Relaxed structures from a DFT study of the coincidence interface of Al-terminated θ-CuAl2(001) with TiN(001)

They can include metastable forms and reference structures, such as a clean host or a free molecule. Learned potentials proposed many of the starting structures, and made any amorphous part.

A slab (Al34Cu17N32Ti32), relaxed in r2SCAN with the first 16 atoms held:
115
Lattice="6.0007 6.0007 0 -6.0007 6.0007 0 0 0 29.8772" pbc="T T F"
N 0.001 0.001 23.877
Ti -1.499 1.501 23.877
Ti 1.501 1.501 23.877
N -2.999 3.001 23.877
N 0.001 3.001 23.877
N 3.002 3.001 23.877
Ti -4.499 4.501 23.877
Ti -1.499 4.501 23.877
Ti 1.501 4.501 23.877
Ti 4.502 4.501 23.877
N -2.999 6.002 23.877
N 0.001 6.002 23.877
N 3.002 6.002 23.877
Ti -1.499 7.502 23.877
Ti 1.501 7.502 23.877
N 0.001 9.002 23.877
Cu -2.818 9.083 6.737
Cu -2.856 3.111 6.799
Cu -5.841 6.072 6.821
Cu 0.149 6.103 6.75
Al 1.166 2.079 7.83
Al 2.165 5.101 7.796
Al -0.844 4.099 7.854
Al -3.839 5.104 7.933
Al -1.847 7.075 7.86
Al 4.154 7.093 7.885
Al 1.161 8.086 7.892
Al -0.808 10.064 7.889
Cu -2.814 9.09 9.122
Cu -2.84 3.095 9.201
Cu -5.84 6.073 9.225
Cu 0.169 6.091 9.16
Al 1.114 3.979 10.11
Al -1.935 5.198 10.238
Al -0.79 2.098 10.266
Al 4.114 5.154 10.272
Al -3.789 7.046 10.263
Al 2.225 7.06 10.287
Al -0.766 8.158 10.28
Al 1.15 10.075 10.39
Cu -2.81 9.076 11.539
Cu 0.155 6.141 11.594
Cu -2.797 3.126 11.653
Cu -5.821 6.104 11.672
Al -0.568 3.922 12.213
Al 2.284 5.138 12.356
Al 1.153 8.227 12.584
Al -0.839 10.121 12.628
Al 1.4 1.941 12.736
Al -1.883 7.102 12.707
Al -3.73 5.165 12.826
Al 4.158 7.097 12.754
Al 0.201 5.978 14.078
Cu -2.786 3.121 14.236
Cu -2.756 9.072 14.188
Cu 0.158 0.17 14.26
Al -0.194 2.961 14.487
Cu 2.792 5.908 14.534
Cu -0.122 8.878 14.564
Al -4.461 4.531 15.528
Al 4.573 4.598 15.597
Al -1.675 4.773 15.606
Al 4.353 7.329 15.645
Al -1.582 7.374 15.638
Al -4.256 7.453 15.561
Al 1.586 7.654 15.634
Al 1.581 4.312 15.68
N 1.501 1.502 17.548
N -4.503 4.506 17.53
N -1.497 10.499 17.543
Ti 0.008 2.987 17.61
N -1.495 4.496 17.554
N 1.506 4.499 17.576
N -1.479 7.518 17.598
N 1.502 7.5 17.561
N 4.494 7.498 17.553
Ti 0.012 9.015 17.637
Ti -2.995 3.035 17.681
Ti -5.964 6.01 17.666
Ti -3.014 6.013 17.672
Ti -0.01 6.002 17.69
Ti 2.988 5.987 17.675
Ti -2.98 8.973 17.707
N 0 0.001 19.694
Ti -1.498 1.502 19.686
Ti 1.5 1.501 19.697
N -2.999 3.001 19.699
N 0.001 3 19.685
N 3.002 3.001 19.713
Ti -4.5 4.502 19.687
Ti -1.495 4.501 19.702
Ti 1.502 4.499 19.702
N -2.995 6.003 19.722
N 0.002 6 19.697
N 3.005 6.001 19.711
Ti -1.488 7.505 19.716
Ti 1.503 7.504 19.692
N 0.006 9.005 19.698
Ti -1.492 10.504 19.689
Ti 0 0.003 21.788
Ti -2.995 3.001 21.788
Ti -0.002 2.998 21.798
Ti 3.001 3.002 21.79
Ti -3 6 21.8
Ti 0.001 5.999 21.788
Ti 3.005 6.003 21.792
Ti 0.003 9.005 21.795
N -1.498 1.501 21.851
N 1.501 1.501 21.855
N -4.499 4.502 21.853
N -1.499 4.5 21.854
N 1.502 4.5 21.858
N -1.498 7.502 21.861
N 1.502 7.502 21.857
N -1.497 10.503 21.854

A slab (Al36Cu18N32Ti32), relaxed in r2SCAN with the first 16 atoms held:
118
Lattice="6.0007 6.0007 0 -6.0007 6.0007 0 0 0 29.8772" pbc="T T F"
N 0.001 0 23.877
Ti -1.499 1.5 23.877
Ti 1.501 1.5 23.877
N -2.999 3 23.877
N 0.001 3 23.877
N 3.002 3 23.877
Ti -4.499 4.501 23.877
Ti -1.499 4.501 23.877
Ti 1.501 4.501 23.877
Ti 4.502 4.501 23.877
N -2.999 6.001 23.877
N 0.001 6.001 23.877
N 3.002 6.001 23.877
Ti -1.499 7.501 23.877
Ti 1.501 7.501 23.877
N 0.001 9.001 23.877
Cu 1.501 1.5 5.637
Cu -1.499 4.501 5.641
Cu 4.502 4.501 5.637
Cu 1.501 7.501 5.641
Al -0.503 0.504 6.744
Al -2.5 2.501 6.741
Al 0.5 3.502 6.744
Al -3.498 5.5 6.744
Al 2.5 5.502 6.744
Al -0.498 6.5 6.741
Al -2.495 8.497 6.744
Al 0.502 9.5 6.744
Cu 1.501 1.5 8.033
Cu -1.499 4.501 8.044
Cu 4.502 4.501 8.033
Cu 1.501 7.501 8.044
Al -0.544 2.452 9.173
Al -3.54 3.541 9.184
Al 2.459 3.543 9.18
Al -5.457 5.458 9.18
Al 0.542 5.46 9.184
Al -2.454 6.549 9.173
Al 3.55 6.546 9.173
Al -0.547 8.456 9.173
Cu 1.501 1.5 10.447
Cu -1.499 4.501 10.446
Cu 4.502 4.501 10.447
Cu 1.501 7.501 10.446
Al -0.57 0.572 11.528
Al -2.428 8.43 11.528
Al -2.498 2.499 11.614
Al 0.532 3.521 11.572
Al -3.53 5.48 11.572
Al 2.481 5.47 11.572
Al -0.5 6.502 11.614
Al 0.522 9.532 11.572
Cu 1.501 1.5 12.917
Cu -1.499 4.501 12.886
Cu 4.502 4.501 12.917
Cu 1.501 7.501 12.886
Al 2.778 3.224 14.023
Al -5.776 5.777 14.023
Al -3.02 3.021 14.331
Al -0.045 3.17 14.269
Al -2.953 5.831 14.269
Al 0.022 5.98 14.331
Al 2.832 6.047 14.269
Al 0.171 8.955 14.269
Al -1.391 1.393 15.675
Al 1.501 1.5 15.656
Cu -4.511 4.512 15.688
Cu 1.513 4.489 15.688
Al 4.502 4.501 15.656
Al -1.606 7.609 15.675
N -1.498 1.499 17.586
N 1.501 1.5 17.568
Ti -3.009 3.011 17.63
Ti -0.057 3.106 17.644
N -4.488 4.489 17.64
N -1.499 4.501 17.608
N 1.49 4.512 17.64
N 4.502 4.501 17.568
Ti -2.941 5.895 17.644
Ti 0.011 5.991 17.63
Ti 2.896 6.059 17.644
N -1.5 7.502 17.586
N 1.501 7.501 17.608
Ti 0.107 8.943 17.644
Ti 2.964 3.038 17.669
Ti -5.962 5.964 17.669
Ti -1.489 1.49 19.708
Ti 1.501 1.5 19.685
N -2.995 2.996 19.683
N 0 2.999 19.685
N 3 3.002 19.701
Ti -4.502 4.503 19.74
Ti -1.499 4.501 19.748
Ti 1.504 4.498 19.74
Ti 4.502 4.501 19.685
N -5.998 5.999 19.701
N -2.998 6.003 19.685
N -0.003 6.005 19.683
N 3.003 6.002 19.685
Ti -1.509 7.511 19.708
Ti 1.501 7.501 19.748
N -0.001 9 19.685
Ti -0.001 0.002 21.794
Ti -2.996 2.997 21.795
Ti -0.001 2.999 21.793
Ti -2.997 6.003 21.793
Ti -0.002 6.004 21.795
Ti 3.004 6.003 21.793
Ti -2.997 8.999 21.794
Ti -0.001 8.999 21.793
N -1.498 1.5 21.858
N 1.501 1.5 21.856
N -4.498 4.5 21.865
N -1.499 4.501 21.876
N 1.5 4.502 21.865
N 4.502 4.501 21.856
N -1.5 7.502 21.858
N 1.501 7.501 21.876

A slab (Al40Cu20N32Ti32), relaxed in r2SCAN with the first 16 atoms held:
124
Lattice="6.0007 6.0007 0 -6.0007 6.0007 0 0 0 29.8772" pbc="T T F"
Ti -1.498 1.498 23.877
N -2.999 2.999 23.877
N 0.002 2.999 23.877
Ti -4.499 4.499 23.877
Ti -1.498 4.499 23.877
Ti 1.502 4.499 23.877
N -5.999 5.999 23.877
N -2.999 5.999 23.877
N 0.002 5.999 23.877
N 3.002 5.999 23.877
Ti -4.499 7.499 23.877
Ti -1.498 7.499 23.877
Ti 1.502 7.499 23.877
N -2.999 8.999 23.877
N 0.002 8.999 23.877
Ti -1.498 10.5 23.877
Cu 3.007 8.93 4.532
Cu 0.006 11.927 4.531
Cu 0.009 5.937 4.591
Cu -2.989 8.929 4.589
Al -3.991 4.935 5.633
Al 0.995 1.934 5.673
Al -0.974 3.915 5.672
Al 2.033 4.957 5.723
Al -2.015 6.904 5.73
Al 4 6.919 5.651
Al 0.99 7.953 5.699
Al -0.975 9.918 5.694
Cu 3.014 8.93 6.914
Cu 0.006 11.93 6.922
Cu 0.013 5.929 6.975
Cu -2.993 8.932 6.968
Al -0.937 1.98 8.034
Al 0.974 9.892 8.037
Al 0.965 3.89 8.118
Al -2.022 4.969 8.077
Al 3.96 4.978 8.079
Al -3.952 6.89 8.073
Al 2.053 6.884 8.084
Al -0.948 7.967 8.121
Cu 3.028 8.932 9.295
Cu 0.016 11.939 9.307
Cu 0.013 5.925 9.391
Cu -2.994 8.926 9.366
Al -3.947 4.969 10.466
Al -2.049 6.855 10.545
Al 4.017 6.908 10.485
Al 0.972 8 10.485
Al -0.934 9.903 10.487
Al 0.98 1.958 10.559
Al -0.943 3.902 10.559
Al 2.044 4.944 10.574
Cu 3.04 8.96 11.708
Cu 0.04 11.941 11.729
Cu 0.03 5.912 11.849
Cu -2.998 8.921 11.787
Al 2.228 6.914 12.628
Al -0.942 8.037 12.709
Al 4.116 4.929 12.823
Al 1.085 9.986 12.822
Al -0.97 1.932 12.902
Al -2.087 4.901 12.943
Al -3.983 6.865 12.947
Al 1.003 3.779 12.995
Al 0.219 6.044 14.301
Cu -2.906 9.041 14.346
Cu 2.835 5.867 14.699
Cu -0.034 8.963 14.715
Al 1.396 1.547 15.542
Al -4.406 4.659 15.529
Al -1.443 1.509 15.584
Cu 1.223 4.192 15.58
Al -1.511 4.382 15.554
Al -1.676 7.36 15.619
Al 1.783 7.776 15.627
Al 4.613 4.638 15.659
Ti 0.033 0.05 17.648
Ti -0.001 2.998 17.639
N -1.485 4.513 17.587
N 1.502 4.5 17.61
N 4.49 4.489 17.583
Ti 0.021 5.941 17.63
Ti -3.011 5.986 17.629
Ti 2.968 5.989 17.626
N -4.488 7.509 17.592
N -1.491 7.514 17.565
N 1.5 7.499 17.56
N 4.491 7.485 17.619
Ti 0.023 9.002 17.615
N 1.497 10.502 17.583
Ti -2.943 3.037 17.659
Ti 2.935 3.013 17.651
N 0.001 2.999 19.704
Ti -1.507 4.503 19.709
Ti 1.504 4.502 19.738
N -2.994 6.005 19.698
N 0.002 6.002 19.671
N 2.999 5.999 19.689
Ti -4.497 7.49 19.708
Ti -1.494 7.506 19.678
Ti 1.504 7.513 19.684
Ti 4.497 7.49 19.716
N -2.999 9 19.683
N 0.001 9.001 19.684
N 2.999 8.997 19.709
Ti -1.489 10.501 19.684
Ti 1.496 10.501 19.698
N -0.002 11.997 19.7
Ti 0 0 21.801
Ti -2.997 2.998 21.801
Ti 0.001 3.003 21.808
Ti -2.993 6 21.805
Ti 0 5.998 21.792
Ti 2.998 5.998 21.796
Ti -3 8.999 21.791
Ti -0.002 8.994 21.791
N -1.499 1.498 21.859
N -4.499 4.499 21.854
N -1.499 4.499 21.857
N 1.501 4.499 21.863
N -4.499 7.499 21.859
N -1.499 7.499 21.851
N 1.502 7.5 21.854
N -1.499 10.5 21.856

A slab (Al30Cu15N32Ti32), relaxed in r2SCAN with the first 16 atoms held:
109
Lattice="6.0007 6.0007 0 -6.0007 6.0007 0 0 0 29.8772" pbc="T T F"
N 0.001 0.001 23.877
Ti -1.499 1.501 23.877
Ti 1.501 1.501 23.877
N -2.999 3.001 23.877
N 0.001 3.001 23.877
N 3.002 3.001 23.877
Ti -4.499 4.501 23.877
Ti -1.499 4.501 23.877
Ti 1.501 4.501 23.877
Ti 4.502 4.501 23.877
N -2.999 6.002 23.877
N 0.001 6.002 23.877
N 3.002 6.002 23.877
Ti -1.499 7.502 23.877
Ti 1.501 7.502 23.877
N 0.001 9.002 23.877
Cu 0.03 0.042 7.181
Cu -2.971 3.033 7.167
Cu 0.03 6.033 7.208
Cu -2.962 9.017 7.19
Al 1.015 2.057 8.288
Al -0.973 4.051 8.298
Al -3.965 5.042 8.267
Al 2.007 5.012 8.291
Al -1.951 7.025 8.32
Al 4.022 7.029 8.275
Al 1.039 8.013 8.29
Al -0.969 10.038 8.285
Cu 0.029 0.041 9.575
Cu -2.975 3.036 9.554
Cu 3.032 3.034 9.579
Cu 0.04 6.034 9.629
Al -0.948 2.062 10.708
Al -2.013 5.083 10.742
Al 4.016 5.059 10.741
Al -3.941 6.999 10.719
Al 2.118 6.958 10.735
Al -0.92 8.092 10.743
Al 0.974 10.004 10.698
Al 0.985 3.982 10.762
Cu 0.004 0.039 12.028
Cu -2.984 3.027 11.964
Cu 3.036 3.054 11.998
Cu 0.064 6.023 12.039
Al 0.977 2.064 13.04
Al -3.97 5.076 13.024
Al -2.046 6.978 13.044
Al 0.922 8.166 12.99
Al -0.947 3.949 13.088
Al 2.147 5.099 13.177
Al 4.041 7.06 13.157
Al -1.013 10.129 13.258
Cu -3.035 3.058 14.429
Cu 0.018 6.028 14.476
Cu -3.014 8.975 14.455
Al 1.22 4.205 15.58
Al -1.628 4.617 15.633
Al -4.469 7.324 15.616
Al 1.357 7.698 15.625
Al 1.378 10.561 15.624
Al -1.475 7.565 15.651
N 1.502 4.506 17.518
Ti 3.034 3.085 17.622
N -4.49 4.501 17.602
N -1.508 4.493 17.571
N 4.488 4.524 17.601
Ti 0.042 5.993 17.637
N -4.495 7.503 17.585
N -1.503 7.512 17.59
N 1.504 7.495 17.551
N 4.492 7.479 17.59
Ti 3.043 8.927 17.627
Ti -0.059 2.91 17.655
Ti -3.032 6.004 17.68
Ti 3.078 5.998 17.697
Ti 5.907 6.001 17.665
Ti -0.051 9.094 17.663
N 0.002 0.001 19.694
N 0.003 3.003 19.691
N 2.997 3.004 19.682
Ti -4.491 4.498 19.698
Ti -1.507 4.508 19.674
Ti 1.478 4.486 19.675
N -2.997 6.002 19.714
N -0.003 6.001 19.683
N 2.995 6.001 19.677
Ti -4.487 7.501 19.691
Ti -1.502 7.501 19.68
Ti 1.478 7.515 19.681
N 0.003 9 19.701
N 2.999 9 19.684
Ti -1.497 1.517 19.763
Ti -1.498 10.484 19.762
Ti -0.003 0.003 21.797
Ti 0.007 3 21.796
Ti 2.995 3.011 21.797
N 1.5 4.501 21.848
Ti -3.003 6.001 21.804
Ti 0.014 5.999 21.795
Ti 3 6.002 21.786
Ti 0.008 9.002 21.8
Ti 3.001 8.991 21.797
N -1.497 1.504 21.874
N -4.498 4.501 21.857
N -1.499 4.502 21.851
N -4.498 7.502 21.855
N -1.499 7.501 21.852
N 1.5 7.501 21.851
N -1.498 10.499 21.875

A slab (Al32Cu16N32Ti32), relaxed in r2SCAN with the first 16 atoms held:
112
Lattice="6.0007 6.0007 0 -6.0007 6.0007 0 0 0 29.8772" pbc="T T F"
N 0.001 0.001 23.877
Ti -1.499 1.502 23.877
Ti 1.501 1.502 23.877
N -2.999 3.002 23.877
N 0.001 3.002 23.877
N 3.002 3.002 23.877
Ti -4.499 4.502 23.877
Ti -1.499 4.502 23.877
Ti 1.501 4.502 23.877
Ti 4.502 4.502 23.877
N -2.999 6.002 23.877
N 0.001 6.002 23.877
N 3.002 6.002 23.877
Ti -1.499 7.502 23.877
Ti 1.501 7.502 23.877
N 0.001 9.003 23.877
Cu 0.001 0.001 7.091
Cu -2.999 3.002 7.091
Cu 3.002 3.002 7.091
Cu 0.001 6.002 7.091
Al 1 2.003 8.198
Al -0.998 4.001 8.198
Al -3.998 5.003 8.198
Al 2.002 5.003 8.198
Al -2 7.001 8.198
Al 4.001 7.001 8.198
Al 1 8.003 8.198
Al -0.998 10.002 8.198
Cu 0.001 0.001 9.489
Cu -2.999 3.002 9.489
Cu 3.002 3.002 9.489
Cu 0.001 6.002 9.489
Al -0.956 2.044 10.627
Al 0.959 3.959 10.627
Al -2.042 5.045 10.627
Al 3.959 5.045 10.627
Al -3.957 6.96 10.627
Al 2.044 6.96 10.627
Al -0.956 8.045 10.627
Al 0.959 9.96 10.627
Cu 0.001 0.001 11.908
Cu -2.999 3.002 11.908
Cu 3.002 3.002 11.908
Cu 0.001 6.002 11.908
Al 0.95 2.053 12.988
Al -0.947 3.951 12.988
Al -3.948 5.053 12.988
Al 2.053 5.053 12.988
Al -2.05 6.951 12.988
Al 3.95 6.951 12.988
Al 0.95 8.054 12.988
Al -0.947 9.951 12.988
Cu 0.001 0.001 14.392
Cu -2.999 3.002 14.392
Cu 3.002 3.002 14.392
Cu 0.001 6.002 14.392
Al -1.448 1.552 15.604
Al 1.451 4.451 15.604
Al -1.55 4.553 15.604
Al 4.451 4.553 15.604
Al -4.448 7.451 15.604
Al 1.552 7.451 15.604
Al -1.448 7.553 15.604
Al 1.451 10.452 15.604
N -1.499 1.502 17.567
N 1.502 1.501 17.567
N -4.499 4.502 17.567
N -1.499 4.502 17.567
N 1.501 4.502 17.567
N 4.502 4.502 17.567
N -1.499 7.503 17.567
N 1.502 7.502 17.567
Ti 0.001 0.001 17.656
Ti -2.999 3.002 17.656
Ti 0.001 3.002 17.658
Ti 3.002 3.002 17.656
Ti -2.999 6.002 17.658
Ti 0.001 6.002 17.656
Ti 3.002 6.002 17.658
Ti 0.001 9.003 17.658
N 0.001 0.001 19.69
Ti -1.497 1.504 19.695
N -2.999 3.002 19.69
N 0.001 3.002 19.703
N 3.002 3.002 19.69
Ti -1.501 4.504 19.695
Ti 1.499 4.5 19.695
Ti 4.5 4.504 19.695
N -2.999 6.002 19.703
N 0.001 6.002 19.69
N 3.002 6.002 19.703
Ti -4.497 7.5 19.695
Ti -1.497 7.504 19.695
Ti 1.504 7.5 19.695
N 0.001 9.003 19.703
Ti 1.499 10.501 19.695
Ti 0.001 0.001 21.795
Ti -2.999 3.002 21.795
Ti 0.001 3.002 21.799
Ti 3.002 3.002 21.795
Ti -2.999 6.002 21.799
Ti 0.001 6.002 21.795
Ti 3.002 6.002 21.799
Ti 0.001 9.003 21.799
N -1.499 1.501 21.853
N 1.501 1.502 21.853
N -4.499 4.502 21.853
N -1.499 4.502 21.853
N 1.502 4.502 21.853
N 4.502 4.502 21.853
N -1.499 7.502 21.853
N 1.501 7.503 21.853

A periodic cell (Al48Cu24N32Ti32), relaxed in r2SCAN with the first 28 atoms held:
136
Lattice="6.0007 6.0007 0 -6.0007 6.0007 0 0 0 23.5933" pbc="T T T"
Cu 0.002 0.005 0.954
Cu -2.999 3.005 0.954
Cu 3.002 3.005 0.954
Cu 0.002 6.006 0.954
Al 0.997 2.01 2.152
Al -0.993 4 2.152
Al -3.994 5.011 2.152
Al 2.007 5.011 2.152
Al -2.004 7.001 2.152
Al 3.997 7.001 2.152
Al 0.997 8.011 2.152
Al -0.993 10.001 2.152
N 0.002 0.005 22.632
Ti 1.493 1.514 22.648
N -2.999 3.005 22.632
N 0.002 3.005 22.61
N 3.002 3.005 22.632
Ti -4.49 4.515 22.648
Ti -1.489 4.496 22.648
Ti 1.511 4.515 22.648
N -2.999 6.006 22.61
N 0.002 6.006 22.632
N 3.002 6.006 22.61
Ti -1.508 7.497 22.648
Ti 1.493 7.515 22.648
Ti 4.493 7.497 22.648
N 0.002 9.006 22.61
Ti -1.489 10.497 22.648
Cu 0.002 0.005 3.361
Cu -2.999 3.005 3.361
Cu 3.002 3.005 3.361
Cu 0.002 6.006 3.361
Al -0.956 2.047 4.554
Al 0.96 3.963 4.554
Al -2.041 5.048 4.554
Al 3.96 5.048 4.554
Al -3.957 6.964 4.554
Al 2.044 6.964 4.554
Al -0.956 8.048 4.554
Al 0.96 9.964 4.554
Cu 0.002 0.005 5.76
Cu -2.999 3.005 5.76
Cu 3.002 3.005 5.76
Cu 0.002 6.006 5.76
Al 0.967 2.04 6.958
Al -0.964 3.971 6.958
Al -3.964 5.04 6.958
Al 2.036 5.04 6.958
Al -2.033 6.971 6.958
Al 3.967 6.971 6.958
Al 0.967 8.041 6.958
Al -0.964 9.972 6.958
Cu 0.002 0.005 8.172
Cu -2.999 3.005 8.172
Cu 3.002 3.005 8.172
Cu 0.002 6.006 8.172
Al -0.957 2.046 9.367
Al 0.961 3.964 9.367
Al -2.04 5.047 9.367
Al 3.961 5.047 9.367
Al -3.958 6.965 9.367
Al 2.043 6.965 9.367
Al -0.957 8.047 9.367
Al 0.961 9.965 9.367
Cu 0.002 0.005 10.601
Cu -2.999 3.005 10.601
Cu 3.002 3.005 10.601
Cu 0.002 6.006 10.601
Al 0.947 2.06 11.698
Al -0.943 3.95 11.698
Al -3.944 5.061 11.698
Al 2.057 5.061 11.698
Al -2.054 6.951 11.698
Al 3.947 6.951 11.698
Al 0.947 8.061 11.698
Al -0.943 9.951 11.698
Cu 0.002 0.005 13.112
Cu -2.999 3.005 13.112
Cu 3.002 3.005 13.112
Cu 0.002 6.006 13.112
Al -1.45 1.553 14.321
Al 1.454 4.457 14.321
Al -1.547 4.554 14.321
Al 4.454 4.554 14.321
Al -4.451 7.458 14.321
Al 1.55 7.458 14.321
Al -1.45 7.554 14.321
Al 1.454 10.458 14.321
N -1.497 1.506 16.285
N 1.503 1.504 16.285
N -4.5 4.504 16.285
N -1.5 4.507 16.285
N 1.501 4.504 16.285
N 4.501 4.507 16.285
N -1.497 7.507 16.285
N 1.503 7.505 16.285
Ti 0.002 0.005 16.396
Ti -2.999 3.005 16.396
Ti 0.002 3.005 16.391
Ti 3.002 3.005 16.396
Ti -2.999 6.006 16.391
Ti 0.002 6.006 16.396
Ti 3.002 6.006 16.391
Ti 0.002 9.006 16.391
N 0.002 0.005 18.435
Ti -1.498 1.506 18.414
Ti 1.503 1.504 18.414
N -2.999 3.005 18.435
N 0.002 3.005 18.434
N 3.002 3.005 18.435
Ti -4.5 4.505 18.414
Ti -1.499 4.506 18.414
Ti 1.501 4.505 18.414
Ti 4.501 4.506 18.414
N -2.999 6.006 18.434
N 0.002 6.006 18.435
N 3.002 6.006 18.434
Ti -1.498 7.507 18.414
Ti 1.503 7.505 18.414
N 0.002 9.006 18.434
Ti 0.002 0.005 20.539
Ti -2.999 3.005 20.539
Ti 0.002 3.005 20.538
Ti 3.002 3.005 20.539
Ti -2.999 6.006 20.538
Ti 0.002 6.006 20.539
Ti 3.002 6.006 20.538
Ti 0.002 9.006 20.538
N -1.5 1.503 20.575
N 1.5 1.507 20.575
N -4.497 4.507 20.575
N -1.497 4.504 20.575
N 1.503 4.507 20.575
N 4.504 4.504 20.575
N -1.5 7.504 20.575
N 1.5 7.508 20.575

A slab (Al48Cu24N32Ti32), relaxed in r2SCAN with the first 28 atoms held:
136
Lattice="6.0007 6.0007 0 -6.0007 6.0007 0 0 0 34.6305" pbc="T T F"
N 0.001 0.001 12.847
N -2.999 3.001 12.847
N 0.001 3.001 12.826
N 3.002 3.001 12.847
N -2.999 6.001 12.826
N 0.001 6.001 12.847
N 3.002 6.001 12.826
N 0.001 9.002 12.826
Ti 1.492 1.51 12.863
Ti -4.49 4.51 12.863
Ti -1.49 4.492 12.863
Ti 1.51 4.51 12.863
Ti -1.508 7.492 12.863
Ti 1.492 7.511 12.863
Ti 4.493 7.492 12.863
Ti -1.49 10.493 12.863
Cu 0.001 0.001 14.763
Cu -2.999 3.001 14.763
Cu 3.002 3.001 14.763
Cu 0.001 6.001 14.763
Al 0.996 2.006 15.961
Al -0.994 3.996 15.961
Al -3.994 5.006 15.961
Al 2.007 5.006 15.961
Al -2.004 6.996 15.961
Al 3.997 6.996 15.961
Al 0.996 8.007 15.961
Al -0.994 9.997 15.961
N -1.499 1.501 6.495
N 1.501 1.501 6.495
N -4.499 4.501 6.495
N -1.499 4.501 6.495
N 1.502 4.501 6.495
N 4.502 4.501 6.495
N -1.499 7.501 6.495
N 1.501 7.502 6.495
Ti 0.001 0.001 6.658
Ti -2.999 3.001 6.658
Ti 0.001 3.001 6.656
Ti 3.002 3.001 6.658
Ti -2.999 6.001 6.656
Ti 0.001 6.001 6.658
Ti 3.002 6.001 6.656
Ti 0.001 9.002 6.656
N 0.001 0.001 8.64
N -2.999 3.001 8.64
N 0.001 3.001 8.629
N 3.002 3.001 8.64
N -2.999 6.001 8.629
N 0.001 6.001 8.64
N 3.002 6.001 8.629
N 0.001 9.002 8.629
Ti -1.499 1.5 8.668
Ti 1.501 1.501 8.668
Ti -4.499 4.501 8.668
Ti -1.499 4.501 8.668
Ti 1.502 4.501 8.668
Ti -1.499 7.501 8.668
Ti 1.501 7.502 8.668
Ti -1.499 10.502 8.668
Ti 0.001 0.001 10.742
Ti -2.999 3.001 10.742
Ti 0.001 3.001 10.736
Ti 3.002 3.001 10.742
Ti -2.999 6.001 10.736
Ti 0.001 6.001 10.742
Ti 3.002 6.001 10.736
Ti 0.001 9.002 10.736
N 1.5 1.502 10.802
N -4.498 4.503 10.802
N -1.497 4.5 10.802
N 1.503 4.503 10.802
N -1.501 7.5 10.802
N 1.5 7.503 10.802
N 4.5 7.5 10.802
N -1.497 10.5 10.802
Cu 0.001 0.001 17.168
Cu -2.999 3.001 17.168
Cu 3.002 3.001 17.168
Cu 0.001 6.001 17.168
Al -0.958 2.042 18.349
Al 0.96 3.96 18.349
Al -2.04 5.042 18.349
Al 3.961 5.042 18.349
Al -3.958 6.96 18.349
Al 2.043 6.96 18.349
Al -0.958 8.043 18.349
Al 0.96 9.961 18.349
Cu 0.001 0.001 19.567
Cu -2.999 3.001 19.567
Cu 3.002 3.001 19.567
Cu 0.001 6.001 19.567
Al 0.962 2.04 20.765
Al -0.96 3.962 20.765
Al -3.96 5.041 20.765
Al 2.041 5.041 20.765
Al -2.038 6.962 20.765
Al 3.962 6.962 20.765
Al 0.962 8.041 20.765
Al -0.96 9.962 20.765
Cu 0.001 0.001 21.959
Cu -2.999 3.001 21.959
Cu 3.002 3.001 21.959
Cu 0.001 6.001 21.959
Al -0.958 2.042 23.13
Al 0.96 3.96 23.13
Al -2.04 5.042 23.13
Al 3.961 5.042 23.13
Al -3.958 6.96 23.13
Al 2.043 6.96 23.13
Al -0.958 8.043 23.13
Al 0.96 9.961 23.13
Cu 0.001 0.001 24.357
Cu -2.999 3.001 24.357
Cu 3.002 3.001 24.357
Cu 0.001 6.001 24.357
Al 0.953 2.05 25.52
Al -0.95 3.952 25.52
Al -3.951 5.05 25.52
Al 2.05 5.05 25.52
Al -2.048 6.953 25.52
Al 3.953 6.953 25.52
Al 0.953 8.05 25.52
Al -0.95 9.953 25.52
Cu 0.001 0.001 26.822
Cu -2.999 3.001 26.822
Cu 3.002 3.001 26.822
Cu 0.001 6.001 26.822
Al -0.918 2.082 27.759
Al 0.92 3.92 27.759
Al -2.08 5.082 27.759
Al 3.921 5.082 27.759
Al -3.918 6.92 27.759
Al 2.083 6.92 27.759
Al -0.918 8.083 27.759
Al 0.92 9.921 27.759
